Relaxed point defects in LiBi3S5 (C2/m)

Each is one defect in a periodic cell, named by the atoms that it adds and removes. Nearby atoms may have rearranged, and its site needn't be the most stable one. Unless it was free, the lattice is the bulk crystal's, which may come from another functional.

One S vacancy (Bi30Li10S49, charge +2), relaxed in r2SCAN:
89
Lattice="6.5693 -10.016 -0.0205 6.5693 10.016 -0.0205 -1.2685 0 16.7005" pbc="T T T"
Li 6.575 -6.019 0.012
Li 6.591 6.041 0.021
Li 6.754 -2.259 0.09
Li 6.744 2.269 0.087
S 8.478 -4.038 0.545
S 2.037 -1.841 0.547
S 2.036 1.837 0.547
S 8.476 4.037 0.547
S 8.449 -0.001 0.557
Bi 3.583 -3.944 1.738
Bi 3.583 3.944 1.736
Bi 10.163 -2.008 1.761
Bi 10.163 2.01 1.761
S 5.35 -1.841 2.197
S 12.033 0 2.22
S 5.349 1.838 2.199
S 5.448 -5.966 2.252
Bi 3.306 0.001 2.321
S 5.448 5.965 2.252
S 8.323 -0.004 4.049
S 8.322 -4.007 4.056
S 1.769 -1.967 4.079
S 1.768 1.96 4.079
S 8.323 3.997 4.057
Bi 6.491 -5.977 4.687
Bi 6.53 -1.987 4.653
Bi -0.094 -0.002 4.729
Bi 6.531 1.984 4.654
Bi 6.491 5.971 4.687
S 4.791 -0.001 5.823
S 4.809 -8.008 5.898
S 4.829 -4.033 5.881
S 4.832 4.032 5.881
S 4.81 8.004 5.897
Bi 9.479 -4.011 6.52
Bi 9.492 -0.004 6.547
Bi 9.478 4.003 6.521
Bi 2.929 -2.006 6.576
Bi 2.929 1.998 6.577
S 7.745 -6.019 7.431
S 7.706 -1.999 7.39
S 7.705 2.002 7.389
S 7.745 6.023 7.431
S 1.191 0.004 7.465
Li 5.917 -8.01 8.325
Li 5.93 -4.012 8.317
Li 5.926 -0.001 8.312
Li 5.931 4.012 8.316
Li 5.916 8.008 8.325
S 4.147 -6.01 9.233
S 4.136 -1.986 9.216
S 10.685 -0.003 9.167
S 4.135 1.98 9.216
S 4.147 6.006 9.234
Bi 2.356 -4.003 10.109
Bi 8.912 -1.992 10.071
Bi 2.394 0 10.139
Bi 8.911 1.994 10.071
Bi 2.355 4.006 10.109
S 7.045 -8.007 10.745
S 7.049 -4.014 10.719
S 7.055 0.001 10.732
S 7.049 4.014 10.719
S 7.044 8.007 10.744
Bi 5.317 -6.032 11.885
Bi 11.888 -0.002 11.927
Bi 5.316 6.031 11.884
Bi 5.353 -2.013 11.983
Bi 5.353 2.011 11.984
S 10.09 -2.008 12.539
S 10.091 2.013 12.539
S 3.544 -4 12.588
S 3.573 0.001 12.635
S 3.545 4.005 12.588
S 6.453 -6.06 14.425
S 6.419 -2.007 14.439
S -0.163 -0.002 14.382
S 6.414 2.004 14.442
S 6.452 6.061 14.425
Bi 1.65 -2.106 14.808
Bi 1.652 2.104 14.809
Bi 8.369 -3.948 14.935
Bi 8.273 -0.001 14.923
Bi 8.361 3.949 14.936
S 3.421 -3.979 16.102
S 10.007 -2.015 16.118
S 10.005 2.016 16.119
S 3.423 3.976 16.102
Li -1.221 0.011 16.688

One S vacancy (Bi30Li10S49, charge -2), loosely relaxed in r2SCAN:
89
Lattice="6.5693 -10.016 -0.0205 6.5693 10.016 -0.0205 -1.2685 0 16.7005" pbc="T T T"
Li 6.534 1.973 0.008
S 8.425 -3.978 0.494
S 1.887 -2.009 0.528
S 8.463 0.004 0.529
S 1.871 2.014 0.52
S 8.472 4.045 0.533
Bi 3.579 -4.006 1.737
Bi 10.17 -1.955 1.691
Bi 3.603 0.031 1.675
Bi 10.191 1.987 1.709
Bi 3.546 4.067 1.7
S 5.473 -6.009 2.236
S 5.466 -1.975 2.212
S 12.031 0.009 2.178
S 5.421 2.045 2.243
S 5.45 6.017 2.212
S 8.311 3.978 4.048
S 8.334 -4.022 4.057
S 1.757 -2.042 4.081
S 8.325 -0.005 4.052
S 1.842 1.942 4.185
Bi 6.526 -6.007 4.704
Bi 6.539 -2.014 4.654
Bi 6.506 2.01 4.701
Bi 6.538 6.007 4.672
Bi 0.005 -0.05 4.784
S 4.824 -4.06 5.775
S 4.836 -8.028 5.909
S 4.829 -0.012 5.943
S 4.817 7.991 5.904
S 4.842 3.955 5.981
Bi 9.491 -0.01 6.545
Bi 9.513 3.989 6.533
Bi 9.519 -4.046 6.569
Bi 2.969 -1.988 6.647
Bi 2.883 1.911 6.647
S 7.717 -6.03 7.418
S 7.776 -2.032 7.388
S 1.14 -0.069 7.378
S 7.739 2.01 7.396
S 7.752 6.013 7.37
Li 5.91 -4.05 8.318
Li 6.055 4.336 8.278
Li 5.855 -7.991 8.389
Li 5.89 8.117 8.366
Li 5.742 -0.166 8.464
S 4.385 -2.242 9.038
S 4.109 -6.012 9.187
S 10.702 0.009 9.162
S 4.17 5.949 9.181
S 3.913 1.451 9.584
Bi 2.355 -3.902 10.108
Bi 8.91 -1.992 10.104
Bi 8.893 2.063 10.086
Bi 2.346 3.942 10.163
S 7.128 4.117 10.626
S 7.19 -4.121 10.731
S 7.119 -0.027 10.717
S 6.953 7.991 10.726
S 6.905 -7.879 10.772
Bi 2.923 0.146 11.613
Bi 5.224 -1.946 11.716
Bi 5.331 -5.996 11.903
Bi 11.942 0.027 11.879
Bi 5.391 6.073 11.856
Bi 5.26 2.043 12.056
S 10.123 -1.982 12.534
S 10.08 2.032 12.536
S 3.438 -3.865 12.557
S 3.487 4.019 12.602
S 6.365 -1.941 14.337
S 6.393 -5.998 14.375
S -0.099 0.007 14.351
S 6.427 6.016 14.366
S 6.402 2.028 14.508
Bi 8.218 -3.926 14.841
Bi 1.712 -2.092 14.902
Bi 8.211 -0.015 14.852
Bi 1.721 2.087 14.887
Bi 8.3 3.973 14.898
S 9.972 -1.999 16.044
S 3.456 0.036 16.049
S 3.432 -3.991 16.107
S 9.999 2.032 16.069
S 3.4 4.046 16.083
Li 5.282 -6.04 16.646
Li 5.304 -1.958 16.621
Li 11.845 0.026 16.582
Li 5.29 6.002 16.633

One S vacancy (Bi30Li10S49, charge -1, atomic moments summing to 0.7 μB), relaxed in r2SCAN:
89
Lattice="6.5693 -10.016 -0.0205 6.5693 10.016 -0.0205 -1.2685 0 16.7005" pbc="T T T"
S 8.431 -3.99 0.517
S 1.868 -2.002 0.543
S 8.441 0.005 0.518
S 1.872 2.018 0.545
S 8.43 4.007 0.517
Bi 3.548 -4.019 1.738
Bi 10.141 -1.969 1.717
Bi 3.595 0.009 1.718
Bi 10.139 1.991 1.72
Bi 3.549 4.046 1.741
S 5.434 -6.007 2.25
S 5.435 -2.01 2.236
S 12.003 0.01 2.217
S 5.436 2.024 2.233
S 5.438 6.024 2.25
S 8.316 -4.025 4.07
S 1.753 -2.023 4.101
S 8.312 -0.011 4.067
S 1.755 1.99 4.113
S 8.315 3.988 4.07
Bi 6.519 -6.004 4.698
Bi 6.513 -2.01 4.685
Bi 6.517 2.003 4.68
Bi 6.519 6.001 4.697
Bi -0.027 -0.007 4.767
S 4.82 -8.032 5.931
S 4.821 -4.016 5.919
S 4.799 -0.024 5.886
S 4.814 3.991 5.919
S 4.822 7.997 5.927
Bi 9.514 -4.015 6.562
Bi 2.928 -1.989 6.592
Bi 9.502 -0.006 6.555
Bi 2.919 1.984 6.601
Bi 9.514 3.999 6.565
S 7.734 -6.032 7.431
S 7.738 -2.02 7.431
S 1.157 -0.018 7.438
S 7.748 1.997 7.426
S 7.727 5.986 7.44
Li 5.97 4.153 8.328
Li 5.946 -8.028 8.368
Li 5.897 -3.942 8.367
Li 5.89 -0.02 8.353
Li 5.956 8.1 8.37
S 4.179 -6.034 9.197
S 4.223 -1.966 9.173
S 10.723 -0.015 9.182
S 4.207 1.928 9.209
S 4.181 5.994 9.192
Bi 2.346 -4.035 10.14
Bi 8.93 -1.999 10.107
Bi 8.928 2.002 10.109
Bi 2.344 4.033 10.129
Bi 2.675 0.011 10.408
S 7.104 -0.013 10.741
S 7.098 -4.031 10.773
S 0.564 -2 10.815
S 0.573 1.969 10.801
S 7.115 4.033 10.762
Bi 5.389 -6.014 11.943
Bi 5.196 -1.923 11.92
Bi 11.957 -0.005 11.933
Bi 5.163 1.904 11.938
Bi 5.382 6.011 11.935
S 3.57 -4.019 12.572
S 10.15 -2.005 12.554
S 10.154 1.999 12.553
S 3.55 4.014 12.569
S 6.4 -5.993 14.413
S 6.377 -1.97 14.375
S -0.14 0.01 14.412
S 6.375 1.986 14.381
S 6.399 6.005 14.409
Bi 8.267 -3.944 14.883
Bi 1.704 -2.045 14.919
Bi 8.228 0.012 14.856
Bi 1.708 2.067 14.92
Bi 8.263 3.966 14.882
S 3.389 -4.013 16.109
S 9.971 -1.999 16.084
S 3.426 0.009 16.08
S 9.97 2.016 16.087
S 3.391 4.031 16.111
Li 11.839 0.024 16.636
Li 5.277 -6.018 16.678
Li 5.287 -1.977 16.656
Li 5.287 1.971 16.654
Li 5.281 6.007 16.677

One S vacancy (Bi30Li10S49, charge -3, atomic moments summing to 0.7 μB), loosely relaxed in r2SCAN:
89
Lattice="6.5693 -10.016 -0.0205 6.5693 10.016 -0.0205 -1.2685 0 16.7005" pbc="T T T"
S 8.419 -4.024 0.487
S 8.421 0.004 0.502
S 8.417 4.033 0.488
S 1.844 -1.994 0.566
S 1.837 2.008 0.562
Bi 3.549 -4.001 1.723
Bi 10.146 -1.962 1.698
Bi 3.526 0.016 1.711
Bi 10.143 1.989 1.699
Bi 3.557 4.021 1.73
S 5.432 -6.015 2.221
S 5.425 -1.997 2.216
S 11.972 0.008 2.2
S 5.432 2.011 2.214
S 5.433 6.027 2.218
S 8.343 -4.03 4.031
S 8.356 -0.016 4.034
S 8.341 3.996 4.03
S 1.8 -2.017 4.087
S 1.804 1.974 4.086
Bi 6.564 -6.037 4.674
Bi 6.528 -2.016 4.669
Bi 6.53 2.007 4.668
Bi 6.561 6.018 4.675
Bi 0.071 -0.005 4.798
S 4.861 -4.026 5.841
S 4.853 3.985 5.832
S 4.858 -8.026 5.922
S 4.875 -0.016 5.91
S 4.851 7.995 5.922
Bi 9.536 -4.027 6.532
Bi 9.524 -0.002 6.523
Bi 9.533 4.001 6.535
Bi 2.979 -1.981 6.673
Bi 2.978 1.965 6.669
S 7.762 -6.047 7.382
S 7.793 -2.043 7.361
S 1.179 -0.019 7.384
S 7.786 2.017 7.361
S 7.76 6.009 7.381
Li 5.912 -8.031 8.396
Li 5.844 -3.913 8.378
Li 5.854 3.974 8.376
Li 5.939 8.097 8.384
Li 5.636 0.002 8.521
S 4.308 -2.1 9.112
S 4.317 2.104 9.119
S 4.157 -6.011 9.164
S 10.724 -0.006 9.163
S 4.158 5.99 9.169
Bi 2.38 -3.916 10.103
Bi 8.907 -2.026 10.087
Bi 8.906 2.031 10.077
Bi 2.387 3.926 10.095
S 7.159 -4.095 10.698
S 7.097 -0.003 10.72
S 7.165 4.099 10.709
S 7.031 -7.993 10.8
S 7.032 7.992 10.774
Bi 5.401 -6.051 11.855
Bi 5.204 -1.983 11.874
Bi 11.97 0.004 11.871
Bi 5.198 1.982 11.862
Bi 5.399 6.064 11.855
Bi 2.998 0.006 12.343
S 10.113 -2.001 12.515
S 10.118 2.002 12.51
S 3.506 4.005 12.544
S 3.504 -3.994 12.551
S 6.367 -5.999 14.367
S 6.358 -1.989 14.381
S -0.229 0.004 14.433
S 6.364 2.001 14.38
S 6.373 6.014 14.366
Bi 8.232 -3.965 14.842
Bi 8.204 0.007 14.84
Bi 8.229 3.981 14.843
Bi 1.666 -2.019 14.89
Bi 1.656 2.03 14.889
S 9.944 -2.009 16.049
S 9.942 2.02 16.05
S 3.382 -3.989 16.086
S 3.369 0.01 16.061
S 3.378 4.007 16.086
Li 5.254 2.044 16.634
Li 5.268 5.985 16.647
Li 5.272 -5.966 16.656
Li 5.278 -2.038 16.651
Li 11.802 0.017 16.656

One Li vacancy (Bi30Li9S50, charge -1), relaxed in r2SCAN:
89
Lattice="6.5693 -10.016 -0.0205 6.5693 10.016 -0.0205 -1.2685 0 16.7005" pbc="T T T"
Li 6.567 -1.979 -0.021
Li 6.567 2.002 -0.021
Li 6.566 10.006 -0.022
S 8.449 -3.998 0.532
S 1.866 2.002 0.531
S 1.879 -2.016 0.553
S 8.46 0.007 0.555
S 8.458 3.997 0.557
Bi 3.558 -3.996 1.749
Bi 10.128 -2.016 1.727
Bi 3.553 0.013 1.727
Bi 3.553 3.988 1.727
Bi 10.19 2 1.786
S 5.472 -5.984 2.225
S 5.436 -1.991 2.241
S 12.041 -0.027 2.205
S 5.436 2.001 2.245
S 5.438 5.994 2.24
S 8.31 -4.01 4.063
S 1.744 -2.012 4.081
S 8.288 -0.04 4.069
S 1.775 2.003 4.088
S 8.293 4.039 4.071
Bi 6.509 -6.024 4.685
Bi 6.508 -2.016 4.684
Bi -0.066 0.016 4.71
Bi 6.503 2.004 4.702
Bi 6.51 6.022 4.682
S 11.16 1.997 5.414
S 4.82 -4.048 5.905
S 11.392 -1.959 5.882
S 4.816 0.012 5.922
S 4.815 3.993 5.921
Bi 9.515 0.014 6.515
Bi 9.512 3.993 6.522
Bi 9.468 -4.03 6.555
Bi 2.899 -1.985 6.572
Bi 2.904 2.002 6.571
S 7.755 -5.965 7.423
S 7.733 -2.003 7.43
S 1.188 -0.036 7.444
S 7.724 2.008 7.431
S 7.736 6.01 7.431
Li 5.925 -4.026 8.332
Li 5.934 0.006 8.326
Li 5.93 4 8.328
Li 5.918 8.006 8.338
S 4.111 -5.968 9.231
S 4.131 -2.004 9.225
S 10.678 -0.046 9.214
S 4.138 2.001 9.224
S 4.134 6.016 9.222
Bi 2.394 -4.024 10.103
Bi 8.962 -1.982 10.076
Bi 2.35 0.017 10.136
Bi 8.959 2.006 10.08
Bi 2.345 3.992 10.142
S 7.05 0.018 10.733
S 7.048 3.995 10.734
S 7.041 -4.049 10.754
S 0.475 -1.962 10.771
S 0.705 2.012 11.232
Bi 5.363 -6.027 11.968
Bi 5.358 -2.016 11.974
Bi 11.927 0.016 11.95
Bi 5.359 2.003 11.954
Bi 5.359 6.024 11.972
S 3.555 -3.997 12.592
S 10.124 -1.996 12.569
S 3.573 -0.035 12.583
S 10.089 2.004 12.567
S 3.577 4.049 12.585
S 6.391 -5.984 14.431
S 6.427 -1.989 14.416
S 6.43 2.002 14.413
S 6.428 5.994 14.414
S -0.177 -0.029 14.452
Bi 8.305 -3.996 14.904
Bi 1.737 -2.018 14.927
Bi 8.312 0.014 14.93
Bi 1.675 2.002 14.867
Bi 8.312 3.991 14.934
S 3.416 -3.997 16.123
S 9.986 -2.016 16.101
S 3.405 0.007 16.101
S 9.999 2.002 16.124
S 3.403 3.997 16.1
Li 5.298 -6.002 16.678
Li 5.298 5.984 16.677

One Bi vacancy (Bi29Li10S50, charge -3), loosely relaxed in r2SCAN:
89
Lattice="6.5693 -10.016 -0.0205 6.5693 10.016 -0.0205 -1.2685 0 16.7005" pbc="T T T"
S 8.46 -4.028 0.497
S 1.918 -1.997 0.525
S 8.458 0.001 0.509
S 1.919 1.998 0.525
S 8.462 4.031 0.497
Bi 3.583 -4.012 1.722
Bi 10.188 -1.974 1.697
Bi 3.568 0.001 1.735
Bi 10.187 1.978 1.696
Bi 3.584 4.016 1.718
S 5.466 -6.022 2.233
S 5.461 -2.005 2.25
S 12.018 0.002 2.19
S 5.46 2.008 2.248
S 5.466 6.025 2.231
S 8.327 -4.017 4.075
S 1.77 -2.002 4.113
S 8.326 -0.002 4.075
S 1.77 1.994 4.112
S 8.326 4.014 4.076
Bi 6.543 -6.03 4.716
Bi 6.519 -2.014 4.71
Bi 6.519 2.015 4.71
Bi 6.545 6.034 4.713
Bi 0.053 -0.001 4.822
S 4.817 -4.011 5.883
S 4.815 4.013 5.883
S 4.811 8.002 5.95
S 4.815 -8.002 5.952
S 4.848 0.002 5.955
Bi 9.506 -4.024 6.575
Bi 9.495 -0.002 6.573
Bi 9.507 4.022 6.576
Bi 2.944 -1.973 6.715
Bi 2.945 1.969 6.712
S 7.726 -6.031 7.425
S 7.746 -2.01 7.425
S 1.141 0.003 7.412
S 7.747 2.02 7.425
S 7.727 6.036 7.425
Li 5.905 -8.02 8.401
Li 5.81 -3.895 8.432
Li 5.807 3.898 8.433
Li 5.891 8.016 8.404
Li 5.758 -0.01 8.454
S 4.116 -5.994 9.22
S 4.227 -2.107 9.164
S 10.697 0 9.193
S 4.228 2.108 9.169
S 4.119 5.992 9.221
Bi 8.905 -2.03 10.135
Bi 8.908 2.035 10.132
Bi 2.369 3.893 10.149
Bi 2.365 -3.891 10.15
S 7.062 0.002 10.735
S 6.967 -7.945 10.785
S 7.096 -4.03 10.787
S 7.096 4.04 10.78
S 6.961 7.948 10.778
Bi 5.405 -6.055 11.895
Bi 5.182 -1.913 11.934
Bi 12.015 0.002 11.887
Bi 5.178 1.914 11.928
Bi 5.406 6.055 11.891
S 3.467 -3.893 12.606
S 10.127 -1.981 12.556
S 3.529 0.004 12.612
S 10.124 1.99 12.556
S 3.465 3.9 12.602
S 6.454 -6.052 14.378
S 6.42 -2.017 14.388
S -0.102 0.001 14.398
S 6.421 2.022 14.387
S 6.455 6.053 14.377
Bi 8.277 -3.998 14.848
Bi 8.276 4 14.847
Bi 1.79 -1.998 14.873
Bi 8.255 0.004 14.852
Bi 1.791 1.998 14.871
S 3.445 -4.001 16.104
S 9.99 -2.011 16.052
S 3.454 0.002 16.132
S 9.991 2.014 16.053
S 3.446 4.005 16.1
Li 5.319 -6.018 16.649
Li 11.863 0.003 16.623
Li 5.318 6.019 16.648
Li 5.314 -2.01 16.664
Li 5.316 2.011 16.663

One Bi vacancy (Bi29Li10S50, charge -2, atomic moments summing to 0.7 μB), relaxed in r2SCAN:
89
Lattice="6.5693 -10.016 -0.0205 6.5693 10.016 -0.0205 -1.2685 0 16.7005" pbc="T T T"
S 8.459 -4.02 0.49
S 1.912 -2 0.536
S 8.452 0.001 0.488
S 1.912 2.003 0.538
S 8.458 4.021 0.489
Bi 3.577 -4.016 1.726
Bi 10.183 -1.969 1.701
Bi 3.567 0.001 1.747
Bi 10.183 1.976 1.7
Bi 3.58 4.016 1.728
S 5.467 -6.025 2.241
S 5.455 -2.01 2.247
S 12.019 0.003 2.191
S 5.455 2.011 2.246
S 5.469 6.029 2.244
S 8.318 -4.01 4.074
S 1.772 -2.007 4.13
S 8.323 -0.004 4.065
S 1.781 1.996 4.14
S 8.318 4.011 4.073
Bi 6.532 -6.02 4.715
Bi 6.517 -2.013 4.703
Bi 6.518 2.015 4.701
Bi 6.534 6.022 4.715
Bi 0.026 -0.001 4.813
S 4.819 -8 5.95
S 4.817 -4.005 5.886
S 4.812 4.003 5.883
S 4.817 8.001 5.949
S 4.839 0.002 5.964
Bi 9.505 -4.019 6.569
Bi 9.493 -0.001 6.56
Bi 9.506 4.015 6.569
Bi 2.934 -1.974 6.703
Bi 2.939 1.968 6.702
S 7.736 -6.037 7.435
S 7.749 -2.013 7.423
S 1.137 0.007 7.398
S 7.749 2.02 7.423
S 7.736 6.041 7.441
Li 5.902 -8.018 8.397
Li 5.815 -3.899 8.426
Li 5.812 3.898 8.429
Li 5.894 8.015 8.399
Li 5.736 -0.012 8.452
S 4.11 -5.994 9.223
S 4.216 -2.123 9.179
S 10.701 -0.001 9.187
S 4.222 2.114 9.189
S 4.12 5.994 9.221
Bi 8.922 -2.03 10.121
Bi 8.926 2.03 10.116
Bi 2.364 3.898 10.149
Bi 2.361 -3.891 10.154
S 7.045 -0.001 10.712
S 6.966 -7.936 10.779
S 7.092 -4.015 10.794
S 7.094 4.025 10.794
S 6.969 7.942 10.77
Bi 5.406 -6.059 11.904
Bi 5.21 -1.919 11.932
Bi 12.014 0.001 11.891
Bi 5.21 1.921 11.922
Bi 5.403 6.069 11.901
S 3.475 -3.865 12.606
S 10.13 -1.977 12.553
S 3.569 0.012 12.604
S 10.134 1.988 12.552
S 3.486 3.869 12.599
S 6.449 -6.05 14.381
S 6.417 -2.017 14.372
S -0.101 0.003 14.399
S 6.417 2.02 14.368
S 6.449 6.051 14.38
Bi 8.284 -4.002 14.849
Bi 8.28 0.002 14.843
Bi 8.283 4.007 14.848
Bi 1.78 -2.005 14.888
Bi 1.783 2.006 14.888
S 3.446 -4.006 16.107
S 9.989 -2.009 16.054
S 3.447 0.001 16.136
S 9.989 2.011 16.053
S 3.447 4.012 16.109
Li 11.863 0.003 16.623
Li 5.321 -6.015 16.655
Li 5.31 -2.008 16.66
Li 5.309 2.009 16.66
Li 5.321 6.017 16.655

One interstitial S atom (Bi30Li10S51, charge -2), loosely relaxed in r2SCAN:
91
Lattice="6.5693 -10.016 -0.0205 6.5693 10.016 -0.0205 -1.2685 0 16.7005" pbc="T T T"
Li 0.048 -0.049 0.018
Li 6.616 2.039 0.004
Li 6.611 6.006 0.018
S 8.456 -4.009 0.532
S 1.864 -1.976 0.542
S 8.458 -0.009 0.531
S 8.435 3.971 0.524
S 1.885 2.01 0.552
Bi 3.559 -0.031 1.737
Bi 10.14 2.029 1.718
Bi 3.699 -4.014 1.78
Bi 10.11 -2.009 1.759
Bi 3.539 4.006 1.782
S 5.483 -6.04 2.133
S 5.473 -1.977 2.137
S 12.016 -0.002 2.221
S 5.438 1.998 2.244
S 5.425 6.009 2.267
S 8.454 -3.997 3.995
S 1.635 -1.929 4.103
S 8.325 0.018 4.09
S 1.753 1.976 4.104
S 8.187 3.911 4.073
Bi 6.414 -5.849 4.742
S 4.176 -4.027 4.676
Bi 6.441 -2.144 4.733
Bi -0.058 0.049 4.698
Bi 6.491 1.96 4.685
Bi 6.351 6.01 4.754
S 4.886 -7.799 5.905
S 11.307 -2.046 5.899
S 4.891 -0.222 5.946
S 4.738 4.036 5.916
Bi 9.503 4.082 6.411
Bi 2.954 -2.082 6.454
Bi 9.587 0.1 6.473
Bi 3.013 1.901 6.491
Bi 9.106 -4.002 6.595
S 6.357 -3.998 6.808
S 1.248 -0.135 7.43
S 7.81 2.123 7.408
S 7.926 -6.467 7.525
S 7.938 -1.549 7.517
S 7.67 6.004 7.455
Li 5.991 4.067 8.247
Li 5.997 7.959 8.243
Li 6.053 -8.031 8.314
Li 6.069 0.034 8.319
Li 5.668 -4.014 9.005
S 4.146 -5.981 9.226
S 4.144 -2.046 9.237
S 10.799 0.063 9.228
S 4.226 1.931 9.249
S 4.132 6.002 9.236
Bi 2.354 -4.007 10.095
Bi 9.035 -1.945 10.084
Bi 2.409 -0.016 10.106
Bi 8.981 2.018 10.079
Bi 2.466 3.949 10.101
S 7.06 3.992 10.748
S 7.058 8.02 10.744
S 7.123 0.018 10.787
S 0.55 1.98 10.808
S 7.201 -4.007 10.903
Bi 5.386 -6.014 11.998
Bi 5.389 -2.003 12
Bi 11.959 0.013 11.957
Bi 5.389 1.988 11.98
Bi 5.348 6.007 11.969
S 3.583 -4.005 12.56
S 10.178 -1.981 12.605
S 3.569 -0.022 12.591
S 10.137 2.026 12.569
S 3.61 3.983 12.627
S 6.447 -6.002 14.417
S 6.446 -2.016 14.42
S -0.129 0.031 14.438
S 6.437 1.968 14.421
S 6.427 6.008 14.419
Bi 8.351 -4.006 14.926
Bi 1.746 -2.021 14.942
Bi 8.329 0.006 14.915
Bi 1.761 1.992 14.939
Bi 8.313 4.019 14.923
S 3.447 -4.009 16.006
S 9.996 -2.016 16.13
S 3.417 0.018 16.104
S 9.988 1.979 16.082
S 3.425 4.017 16.155
Li 5.302 -6.016 16.622
Li 5.301 -1.999 16.627

One interstitial S atom (Bi30Li10S51, charge -1, atomic moments summing to 0.7 μB), loosely relaxed in r2SCAN:
91
Lattice="6.5693 -10.016 -0.0205 6.5693 10.016 -0.0205 -1.2685 0 16.7005" pbc="T T T"
Li 0.046 -0.061 0.008
Li 6.619 2.056 -0.013
Li 6.618 6.017 0.004
S 8.467 -4.005 0.509
S 8.463 0.002 0.518
S 8.456 3.998 0.535
S 1.892 -1.977 0.558
S 1.906 1.993 0.55
Bi 10.114 -2.012 1.735
Bi 3.564 0.005 1.75
Bi 10.125 2.01 1.705
Bi 3.691 -4.003 1.814
Bi 3.563 4.015 1.758
S 5.48 -6.044 2.114
S 5.523 -1.965 2.196
S 12.016 0 2.207
S 5.454 2.016 2.235
S 5.437 6.015 2.247
S 8.439 -3.94 3.97
S 1.64 -1.954 4.084
S 8.28 -0.012 4.077
S 1.751 1.941 4.082
S 8.215 3.927 4.067
Bi 6.434 -5.905 4.638
Bi 6.495 -2.11 4.689
Bi -0.066 0.035 4.674
Bi 6.487 1.972 4.68
Bi 6.402 6.005 4.718
S 4.269 -4.018 4.784
S 4.88 -7.823 5.853
S 11.297 -2.062 5.906
S 4.839 -0.138 5.913
S 4.728 4.03 5.904
Bi 9.531 4.075 6.427
Bi 9.299 -3.947 6.532
Bi 2.916 -2.06 6.47
Bi 9.536 0.093 6.502
Bi 2.985 1.897 6.502
S 6.522 -4.333 6.961
S 1.222 -0.121 7.431
S 7.803 2.11 7.402
S 7.687 6.009 7.443
S 7.881 -1.624 7.466
S 7.838 -6.408 7.565
Li 5.972 -7.975 8.34
Li 6.006 -0.019 8.323
Li 5.96 4.068 8.262
Li 5.971 7.955 8.271
Li 5.65 -4.005 9.075
S 4.146 -5.997 9.237
S 4.151 -2.038 9.21
S 10.76 0.045 9.21
S 4.193 1.962 9.239
S 4.127 6.005 9.223
Bi 2.343 -4.005 10.099
Bi 9.004 -1.956 10.088
Bi 2.394 0.002 10.11
Bi 8.96 2.02 10.086
Bi 2.439 3.976 10.135
S 7.053 4.005 10.734
S 7.058 8.016 10.738
S 7.101 0.013 10.771
S 0.538 1.979 10.812
S 7.19 -4.002 10.961
Bi 5.368 -6.019 12.015
Bi 5.376 -1.993 12.015
Bi 11.953 0.013 11.965
Bi 5.381 2 11.979
Bi 5.359 6.013 11.981
S 3.571 -4.003 12.571
S 10.159 -1.982 12.585
S 3.561 0 12.595
S 10.127 2.011 12.573
S 3.612 3.992 12.634
S 6.451 -6.02 14.422
S 6.443 -2.002 14.422
S -0.124 0.016 14.438
S 6.454 1.998 14.415
S 6.441 6.019 14.42
Bi 8.345 -4.004 14.892
Bi 8.336 0.018 14.898
Bi 1.767 1.984 14.923
Bi 8.327 4.032 14.925
Bi 1.771 -2.019 14.954
S 3.46 -3.985 16.067
S 9.996 -2.015 16.107
S 3.437 0.01 16.126
S 9.991 1.986 16.082
S 3.43 4.019 16.135
Li 5.31 -6.009 16.611
Li 5.314 -2 16.64

One interstitial Bi atom (Bi31Li10S50, charge +5), loosely relaxed in r2SCAN:
91
Lattice="6.5693 -10.016 -0.0205 6.5693 10.016 -0.0205 -1.2685 0 16.7005" pbc="T T T"
Li 6.009 -6.13 0.001
S 10.097 -2.396 -0.032
Li 6.513 1.96 -0.019
Li 6.624 -9.701 0.118
Bi 7.189 -2.184 0.143
Li 6.716 5.769 0.25
S 8.201 0.219 0.604
S 2.067 1.853 0.597
S 8.517 4.041 0.637
S 1.753 -2.015 0.68
Bi 3.582 3.922 1.67
Bi 3.549 -3.994 1.811
Bi 3.614 -0.049 1.795
Bi 10.136 2.07 1.938
S 5.404 -6.021 2.333
S 12.048 0.012 2.302
S 5.362 2.098 2.27
S 5.527 -2.044 2.401
S 5.488 5.997 2.393
Bi 10.408 -2.003 2.833
S 8.379 -3.988 4.058
S 1.841 -1.975 4.096
S 8.379 0.046 4.123
S 1.864 2.051 4.1
S 8.447 4.019 4.122
Bi 6.566 -6.006 4.774
Bi 6.616 -1.988 4.834
Bi 0.138 0.09 4.765
Bi 6.537 2.068 4.769
Bi 6.684 5.999 4.774
S 11.324 -1.982 5.472
S 4.909 -7.947 5.943
S 4.902 -3.984 5.949
S 4.899 0.046 5.924
S 4.918 4.013 5.981
Bi 9.547 -4.019 6.544
Bi 2.99 -1.971 6.564
Bi 9.544 0.079 6.571
Bi 3.027 2.021 6.589
Bi 9.599 4.056 6.571
S 7.814 -5.959 7.418
S 7.811 2.026 7.404
S 7.862 -1.971 7.47
S 1.211 0 7.477
S 7.812 6.081 7.49
Li 6.016 -3.999 8.325
Li 6.013 0.101 8.298
Li 5.992 -7.993 8.385
Li 5.994 4.073 8.379
Li 6.089 8.091 8.599
S 4.188 -1.957 9.179
S 10.835 0.016 9.223
S 4.205 2.029 9.248
S 4.256 6.082 9.218
S 4.261 -5.953 9.334
Bi 2.407 -3.938 10.126
Bi 9.051 -1.965 10.089
Bi 2.408 0.061 10.137
Bi 9.029 2.072 10.107
Bi 2.434 4.021 10.104
S 7.15 -3.968 10.713
S 7.141 0.065 10.676
S 7.144 4.032 10.75
S 0.571 2.062 10.81
S 0.598 -1.956 10.925
Bi 5.463 -1.941 11.628
Bi 5.341 -5.903 11.933
Bi 11.943 0.072 11.92
Bi 5.43 2.003 11.911
Bi 5.386 6.031 11.906
S 3.642 -3.885 12.6
S 10.212 -1.955 12.609
S 3.643 -0.001 12.586
S 10.169 2.087 12.575
S 3.615 4.01 12.555
S 6.557 -1.99 14.155
Li 4.104 -1.978 14.352
S 6.444 2.032 14.423
S -0.253 0.048 14.522
S 6.216 5.915 14.519
S 6.174 -6.418 14.663
Bi 8.913 -4.014 14.668
Bi 1.837 1.782 14.92
Bi 1.283 -2.09 14.977
Bi 8.198 0.094 15.027
Bi 8.268 3.99 14.952
S 6.856 -4.96 15.949
S 3.411 -3.958 16.146
S 3.501 -0.15 16.121
S 3.551 3.994 16.086
S 9.887 1.961 16.241
